Relaxed structures from a DFT study of Al on Si's site next to S on O's site in SiO2 (P3221)

They can include metastable forms, forms that only their symmetry keeps from distorting, and reference structures, such as a clean host or a free molecule. Many lattices were held, and may come from another functional. Learned potentials proposed many of the starting structures, and made any amorphous part.

A supercell with the defect (1 Al, 47 O, 1 S and 23 Si atoms, net moment 1 μB), relaxed in r2SCAN:
72
Lattice="0 -8.5203 -5.416 0 8.5203 -5.416 9.8384 0 -5.416" pbc="T T T"
O 8.127 0.598 -13.744
O 6.264 -1.156 -13.248
O 8.566 3.14 -13.169
Si 9.632 -4.137 -12.672
Si 9.624 4.242 -12.652
Si 7.176 0.005 -12.589
O 8.65 -2.979 -12.101
O 6.225 1.158 -11.981
O 8.803 5.481 -12.027
O 3.334 -0.622 -11.503
O 8.091 -0.556 -11.377
O 5.658 3.647 -11.417
Si 8.68 6.587 -10.857
Si 3.8 -2.023 -10.822
Si 8.655 -1.967 -10.839
Si 6.233 2.269 -10.802
O 7.725 2.56 -10.254
O 7.731 -6.089 -10.171
O 5.239 -1.798 -10.15
O 2.985 2.591 -10.139
O 2.73 -2.477 -9.71
O 7.712 -2.526 -9.652
O 7.673 6.076 -9.703
O 5.362 1.732 -9.552
O 0.342 1.877 -9.376
Si 1.277 -2.196 -9.067
Si 6.257 -2.304 -9.002
Si 3.874 1.997 -8.961
Si 8.664 2.066 -9.038
Si 6.224 6.256 -9.013
Si 8.663 -6.519 -8.915
O 0.674 -3.573 -8.498
O 5.784 -3.718 -8.386
O 8.089 0.677 -8.44
O 5.765 4.85 -8.37
O 3.293 0.612 -8.348
O 3.845 -5.427 -7.861
O 6.298 -1.167 -7.852
O 1.381 -1.121 -7.87
O 8.721 3.178 -7.861
O 3.944 3.051 -7.729
Si 7.192 0.036 -7.259
Si 4.801 -4.287 -7.234
Si 2.323 0.009 -7.207
Si 4.858 4.247 -7.174
O 3.899 -3.061 -6.719
O 6.263 1.171 -6.592
O 3.889 5.39 -6.574
O 1.379 1.136 -6.544
O 0.75 -4.583 -6.061
O 8.144 -0.56 -6.093
O 0.77 3.649 -6.097
O 3.209 -0.64 -6.014
O 5.811 3.696 -5.99
Si 3.758 -2.055 -5.471
Si 1.302 2.286 -5.418
Si 6.269 2.265 -5.4
Al 1.342 -5.887 -5.131
O 0.293 -1.767 -4.79
O 2.762 2.538 -4.774
O 0.298 6.895 -4.812
O 5.166 -1.798 -4.728
O 2.723 -2.741 -4.434
O 5.235 1.763 -4.26
O 0.309 1.818 -4.223
Si 1.309 -2.447 -3.733
Si 3.777 2.012 -3.638
O 0.687 -3.793 -3.091
O 3.239 0.603 -3.034
O 1.609 -1.441 -2.506
Si 2.418 -0.195 -1.915
S 0.81 1.033 -1.285

A supercell with the defect (1 Al, 47 O, 1 S and 23 Si atoms, net moment 1 μB), relaxed in HSE06:
72
Lattice="0 -8.5203 -5.416 0 8.5203 -5.416 9.8384 0 -5.416" pbc="T T T"
O 8.128 0.613 -13.736
O 6.276 -1.148 -13.256
O 8.568 3.152 -13.171
Si 9.638 -4.141 -12.671
Si 7.185 0.005 -12.589
Si 9.631 4.241 -12.649
O 8.656 -2.993 -12.09
O 6.234 1.146 -11.968
O 8.82 5.477 -12.017
O 3.331 -0.633 -11.508
O 8.102 -0.566 -11.39
O 5.659 3.632 -11.425
Si 8.68 6.586 -10.858
Si 3.793 -2.029 -10.821
Si 8.651 -1.974 -10.84
Si 6.231 2.263 -10.8
O 7.716 -6.083 -10.158
O 7.715 2.563 -10.245
O 5.218 -1.797 -10.131
O 2.975 2.577 -10.138
O 2.713 -2.482 -9.724
O 7.695 -2.521 -9.665
O 7.657 6.082 -9.72
O 5.353 1.732 -9.557
O 0.328 1.881 -9.382
Si 1.273 -2.191 -9.066
Si 6.251 -2.298 -9
Si 3.873 2 -8.963
Si 8.661 2.069 -9.04
Si 6.221 6.264 -9.014
Si 8.658 -6.507 -8.912
O 0.675 -3.562 -8.488
O 5.792 -3.709 -8.376
O 8.089 0.686 -8.436
O 5.771 4.862 -8.362
O 3.299 0.623 -8.335
O 3.853 -5.416 -7.872
O 6.306 -1.161 -7.855
O 1.395 -1.114 -7.878
O 8.733 3.18 -7.868
O 3.949 3.065 -7.746
Si 7.199 0.036 -7.259
Si 4.809 -4.288 -7.235
Si 2.331 0.009 -7.205
Si 4.864 4.249 -7.178
O 3.913 -3.066 -6.711
O 6.274 1.161 -6.581
O 3.9 5.385 -6.566
O 1.388 1.126 -6.535
O 0.755 -4.6 -6.07
O 8.16 -0.567 -6.109
O 0.772 3.634 -6.104
O 3.214 -0.65 -6.02
O 5.814 3.684 -6.004
Si 3.755 -2.06 -5.47
Si 1.297 2.277 -5.417
Si 6.266 2.262 -5.4
Al 1.335 -5.891 -5.125
O 0.28 -1.774 -4.779
O 2.747 2.537 -4.764
O 0.285 6.901 -4.797
O 5.149 -1.796 -4.712
O 2.709 -2.745 -4.449
O 5.221 1.766 -4.274
O 0.297 1.812 -4.234
Si 1.306 -2.447 -3.735
Si 3.773 2.019 -3.639
O 0.694 -3.788 -3.082
O 3.246 0.616 -3.023
O 1.621 -1.435 -2.521
Si 2.429 -0.197 -1.921
S 0.812 1.023 -1.293

A supercell with the defect (1 Al, 47 O, 1 S and 23 Si atoms, net moment 1 μB), relaxed in PBEsol:
72
Lattice="0 -8.5203 -5.416 0 8.5203 -5.416 9.8384 0 -5.416" pbc="T T T"
O 8.126 0.572 -13.769
O 6.256 -1.174 -13.227
O 8.57 3.118 -13.162
Si 9.625 -4.132 -12.671
Si 9.627 4.239 -12.655
Si 7.174 0.004 -12.589
O 8.633 -2.961 -12.12
O 8.794 5.491 -12.053
O 6.217 1.172 -11.998
O 3.309 -0.594 -11.476
O 8.097 -0.531 -11.361
O 5.667 3.671 -11.403
Si 8.691 6.589 -10.86
Si 3.8 -2.01 -10.825
Si 8.661 -1.958 -10.84
Si 6.242 2.277 -10.802
O 7.748 2.57 -10.264
O 7.741 -6.077 -10.188
O 5.256 -1.78 -10.17
O 3.002 2.599 -10.167
O 2.753 -2.495 -9.69
O 7.698 6.06 -9.69
O 7.729 -2.535 -9.641
O 5.379 1.726 -9.539
O 0.358 1.848 -9.389
Si 1.285 -2.205 -9.067
Si 6.257 -2.309 -9.007
Si 3.875 1.995 -8.97
Si 8.67 2.061 -9.029
Si 6.235 6.246 -9.012
Si 8.668 -6.533 -8.926
O 0.668 -3.595 -8.519
O 8.086 0.657 -8.454
O 5.777 -3.737 -8.406
O 3.288 0.596 -8.369
O 5.766 4.826 -8.385
O 1.368 -1.136 -7.852
O 3.828 -5.44 -7.835
O 6.283 -1.182 -7.834
O 8.704 3.17 -7.838
O 3.919 3.044 -7.721
Si 7.184 0.034 -7.256
Si 4.795 -4.286 -7.232
Si 2.319 0.01 -7.208
Si 4.844 4.248 -7.177
O 3.887 -3.046 -6.731
O 1.364 1.148 -6.558
O 6.242 1.178 -6.602
O 3.873 5.413 -6.599
O 8.147 -0.542 -6.076
O 0.774 3.67 -6.078
O 0.753 -4.547 -6.045
O 3.215 -0.617 -5.999
O 5.791 3.71 -5.97
Si 3.769 -2.043 -5.467
Si 1.31 2.292 -5.414
Si 6.261 2.268 -5.395
Al 1.349 -5.882 -5.149
O 0.312 -1.757 -4.802
O 2.783 2.548 -4.785
O 0.323 6.902 -4.829
O 5.194 -1.783 -4.743
O 2.749 -2.738 -4.409
O 5.249 1.744 -4.234
O 0.33 1.81 -4.201
Si 1.314 -2.45 -3.729
Si 3.775 2.002 -3.626
O 0.696 -3.821 -3.111
O 3.215 0.586 -3.039
O 1.574 -1.453 -2.474
Si 2.376 -0.182 -1.895
S 0.764 1.055 -1.293

A supercell with the defect (1 Al, 47 O, 1 S and 23 Si atoms, net moment 1 μB), relaxed in RPBE:
72
Lattice="0 -8.5203 -5.416 0 8.5203 -5.416 9.8384 0 -5.416" pbc="T T T"
O 8.12 0.558 -13.785
O 6.241 -1.183 -13.219
O 8.569 3.111 -13.158
Si 9.62 -4.133 -12.672
Si 9.627 4.241 -12.657
Si 7.166 0.003 -12.592
O 8.632 -2.95 -12.12
O 8.778 5.496 -12.065
O 6.199 1.178 -12.01
O 3.323 -0.575 -11.46
O 8.098 -0.513 -11.354
O 5.664 3.686 -11.396
Si 8.691 6.586 -10.857
Si 3.806 -2.007 -10.822
Si 8.669 -1.946 -10.835
Si 6.237 2.281 -10.804
O 7.75 2.574 -10.272
O 7.761 -6.063 -10.204
O 5.276 -1.777 -10.186
O 3.014 2.609 -10.178
O 2.77 -2.499 -9.672
O 7.711 6.038 -9.675
O 7.746 -2.538 -9.627
O 5.384 1.715 -9.534
O 0.371 1.83 -9.384
Si 1.287 -2.214 -9.064
Si 6.262 -2.316 -9.006
Si 3.871 1.987 -8.973
Si 8.665 2.056 -9.028
Si 6.235 6.241 -9.016
Si 8.674 -6.54 -8.931
O 0.671 -3.615 -8.53
O 8.085 0.641 -8.455
O 5.77 -3.752 -8.417
O 3.275 0.578 -8.39
O 5.744 4.814 -8.406
O 3.803 -5.447 -7.822
O 6.263 -1.191 -7.823
O 1.347 -1.148 -7.837
O 8.682 3.168 -7.829
O 3.897 3.031 -7.71
Si 4.781 -4.285 -7.232
Si 2.306 0.011 -7.211
Si 7.172 0.03 -7.25
Si 4.828 4.246 -7.181
O 3.869 -3.037 -6.741
O 1.344 1.155 -6.567
O 6.225 1.182 -6.606
O 3.851 5.415 -6.604
O 8.131 -0.537 -6.055
O 0.781 3.691 -6.069
O 0.758 -4.539 -6.045
O 3.217 -0.594 -5.995
O 5.793 3.725 -5.972
Si 3.776 -2.028 -5.471
Si 1.311 2.299 -5.413
Si 6.268 2.278 -5.397
Al 1.352 -5.88 -5.148
O 5.217 -1.764 -4.767
O 0.327 -1.73 -4.798
O 2.795 2.551 -4.795
O 0.334 6.902 -4.838
O 2.771 -2.725 -4.39
O 0.335 1.806 -4.193
O 5.269 1.751 -4.217
Si 1.323 -2.442 -3.722
Si 3.781 1.998 -3.625
O 0.703 -3.827 -3.119
O 3.233 0.563 -3.056
O 1.569 -1.459 -2.447
Si 2.391 -0.184 -1.894
S 0.782 1.059 -1.297
